Relaxed structures: Fe2CoGe

In Fe2CoGe, one Ge atom in 8 was replaced by Li or Cd. All runs used one cell of 32 atoms, in which the atoms and the lattice relaxed.

Li substituting for Ge in Fe2CoGe (F-43m), 1 in 8, spin-polarized, relaxed in PBEsol (Quantum ESPRESSO):
{"group": "F-43m", "cell": {"a": 11.219}, "sites": [["Co", "16e", 0.1243, 0.1243, 0.3757], ["Co", "16e", 0.1251, 0.1251, 0.8749], ["Fe", "4c", 0.25, 0.25, 0.25], ["Fe", "4d", 0.25, 0.25, 0.75], ["Fe", "16e", 0.1247, 0.1247, 0.6247], ["Fe", "16e", 0.1252, 0.1252, 0.1252], ["Fe", "24f", 0, 0, 0.2464], ["Ge", "4b", 0, 0, 0.5], ["Ge", "24g", 0, 0.25, 0.25], ["Li", "4a", 0, 0, 0]]}

Cd substituting for Ge in Fe2CoGe (F-43m), 1 in 8, spin-polarized, relaxed in PBEsol (Quantum ESPRESSO):
{"group": "F-43m", "cell": {"a": 11.313}, "sites": [["Cd", "4a", 0, 0, 0], ["Co", "16e", 0.1238, 0.1238, 0.3762], ["Co", "16e", 0.1297, 0.1297, 0.8703], ["Fe", "4c", 0.25, 0.25, 0.25], ["Fe", "4d", 0.25, 0.25, 0.75], ["Fe", "16e", 0.1241, 0.1241, 0.6241], ["Fe", "16e", 0.1297, 0.1297, 0.1297], ["Fe", "24f", 0, 0, 0.2487], ["Ge", "4b", 0, 0, 0.5], ["Ge", "24g", 0.0001, 0.25, 0.25]]}
